Relaxed structures from a DFT study of S on Zn's site in ZnS (F-43m)

They can include metastable forms, forms that only their symmetry keeps from distorting, and reference structures, such as a clean host or a free molecule. Many lattices were held, and may come from another functional. Learned potentials proposed many of the starting structures, and made any amorphous part.

A supercell with the defect (33 S and 31 Zn atoms, charge -1, net moment 1 μB), relaxed in r2SCAN:
64
Lattice="0 10.7803 0 -10.7803 0 0 0 0 10.7803" pbc="T T T"
Zn -5.391 5.384 0.002
Zn -8.093 8.083 0.009
Zn -2.709 8.069 0.024
Zn -0.002 10.773 0.005
S -9.423 1.345 1.339
S -4.028 1.278 1.283
S -6.75 4.033 1.331
S -1.293 4.019 1.296
S -9.461 6.735 1.323
S -6.741 9.454 1.325
S -4.051 6.723 1.386
S -1.344 9.424 1.353
Zn -5.437 2.589 2.603
Zn -2.599 5.394 2.644
Zn -10.758 2.691 2.7
Zn -8.095 5.401 2.698
Zn -5.432 8.094 2.723
Zn -0.001 8.071 2.706
Zn -8.086 10.772 2.7
Zn -2.707 10.753 2.702
S -3.756 3.709 3.808
S -1.322 1.32 4.028
S -9.428 4.038 4.049
S -6.941 6.914 3.964
S -9.463 9.459 4.04
S -6.741 1.338 4.051
S -1.355 6.739 4.063
S -4.038 9.419 4.057
S -5.354 4.985 4.409
Zn -10.778 -0.001 5.4
Zn -8.04 2.74 5.436
Zn -10.776 5.386 5.396
Zn -8.138 8.142 5.447
Zn -5.391 10.764 5.396
Zn -2.592 2.604 5.499
Zn -2.752 8.036 5.476
S -9.43 1.351 6.729
S -1.34 9.44 6.736
S -4.047 1.335 6.765
S -6.732 4.056 6.76
S -1.339 4.059 6.773
S -9.45 6.743 6.765
S -4.056 6.734 6.777
S -6.732 9.442 6.77
Zn -8.089 0.009 8.087
Zn -10.764 2.694 8.088
Zn -5.415 2.74 8.079
Zn -8.042 5.389 8.073
Zn -2.744 5.451 8.083
Zn -5.343 8.044 8.078
Zn -0.022 8.087 8.101
Zn -2.694 10.753 8.099
S -1.334 1.34 9.424
S -6.736 1.35 9.424
S -9.418 4.045 9.416
S -4.03 4.041 9.447
S -9.434 9.438 9.433
S -4.033 9.42 9.446
S -1.349 6.742 9.454
S -6.735 6.751 9.453
Zn -10.762 5.393 10.741
Zn -5.401 10.755 10.735
Zn -8.086 2.695 10.76
Zn -2.694 2.68 10.77

A supercell with the defect (33 S and 31 Zn atoms, charge -1, net moment 1 μB), relaxed in PBEsol:
64
Lattice="0 10.7803 0 -10.7803 0 0 0 0 10.7803" pbc="T T T"
Zn -8.088 8.082 0.006
Zn -2.705 8.074 0.018
Zn 0 10.773 0.007
S -9.422 1.341 1.344
S -4.036 1.289 1.29
S -6.754 4.038 1.324
S -1.298 4.017 1.302
S -9.459 6.738 1.325
S -6.74 9.446 1.331
S -4.048 6.725 1.379
S -1.346 9.425 1.356
Zn -5.445 2.613 2.615
Zn -2.592 5.41 2.639
Zn -10.757 2.692 2.699
Zn -8.094 5.402 2.69
Zn -10.778 8.076 2.705
Zn -5.419 8.095 2.717
Zn -8.081 10.771 2.701
Zn -2.709 10.764 2.698
S -3.755 3.734 3.793
S -1.32 1.318 4.03
S -9.426 4.038 4.047
S -6.91 6.887 3.964
S -9.454 9.452 4.042
S -6.741 1.337 4.053
S -1.348 6.745 4.065
S -4.035 9.421 4.055
S -5.406 4.925 4.463
Zn -8.049 2.73 5.427
Zn -10.769 5.388 5.395
Zn -8.122 8.133 5.439
Zn -10.775 10.775 5.403
Zn -5.385 10.767 5.394
Zn -2.593 2.62 5.483
Zn -2.743 8.046 5.473
S -9.435 1.345 6.732
S -1.341 9.441 6.741
S -4.044 1.343 6.761
S -6.762 4.036 6.781
S -1.337 4.061 6.773
S -9.444 6.744 6.765
S -4.059 6.733 6.756
S -6.73 9.441 6.767
Zn -8.087 0.01 8.085
Zn -10.765 2.694 8.087
Zn -5.416 2.734 8.082
Zn -8.055 5.387 8.085
Zn -2.739 5.464 8.074
Zn -5.334 8.05 8.068
Zn -0.016 8.09 8.1
Zn -2.693 10.763 8.098
S -6.736 1.342 9.429
S -1.336 1.34 9.43
S -9.428 4.042 9.427
S -4.029 4.044 9.438
S -6.732 6.752 9.446
S -9.432 9.437 9.436
S -4.033 9.423 9.444
S -1.347 6.743 9.453
Zn -10.766 5.393 10.748
Zn -5.399 10.755 10.743
Zn -8.085 2.692 10.759
Zn -2.698 2.683 10.766
Zn -5.388 5.385 10.774

A supercell with the defect (33 S and 31 Zn atoms, charge -1, net moment 1 μB), relaxed in RPBE:
64
Lattice="0 10.7803 0 -10.7803 0 0 0 0 10.7803" pbc="T T T"
Zn -8.092 8.089 0.012
Zn -2.712 8.078 0.02
Zn -0.005 10.777 0.008
S -9.42 1.34 1.343
S -4.052 1.292 1.289
S -1.287 4.017 1.29
S -6.766 4.053 1.319
S -9.461 6.742 1.332
S -6.737 9.439 1.341
S -4.052 6.729 1.385
S -1.352 9.43 1.357
Zn -5.474 2.626 2.618
Zn -2.565 5.434 2.622
Zn -10.753 2.694 2.699
Zn -8.086 5.424 2.708
Zn -5.43 8.08 2.742
Zn -0.001 8.084 2.709
Zn -8.08 10.77 2.703
Zn -2.717 10.774 2.696
S -3.681 3.698 3.75
S -1.307 1.307 4.028
S -9.428 4.043 4.048
S -6.865 6.844 4.023
S -9.444 9.444 4.045
S -6.751 1.338 4.061
S -1.349 6.758 4.073
S -4.037 9.427 4.055
S -5.339 4.797 4.479
Zn -8.05 2.742 5.438
Zn -10.769 5.392 5.395
Zn -8.109 8.123 5.443
Zn -10.769 10.762 5.406
Zn -5.386 10.771 5.394
Zn -2.569 2.61 5.497
Zn -2.766 8.04 5.48
S -9.441 1.351 6.734
S -4.111 6.702 6.714
S -1.355 9.439 6.739
S -4.05 1.356 6.759
S -6.753 4.072 6.768
S -1.341 4.075 6.779
S -9.452 6.752 6.768
S -6.732 9.45 6.771
Zn -8.092 0.017 8.087
Zn -10.771 2.701 8.09
Zn -5.423 2.754 8.074
Zn -8.055 5.406 8.085
Zn -2.765 5.478 8.059
Zn -5.336 8.045 8.056
Zn -0.026 8.097 8.103
Zn -2.701 10.772 8.096
S -1.341 1.344 9.43
S -6.735 1.351 9.425
S -9.424 4.048 9.42
S -4.032 4.051 9.438
S -1.361 6.745 9.447
S -9.437 9.441 9.437
S -4.037 9.419 9.435
S -6.734 6.763 9.451
Zn -10.761 5.401 10.737
Zn -5.406 10.749 10.738
Zn -8.089 2.695 10.758
Zn -2.707 2.685 10.771
Zn -5.388 5.392 10.774
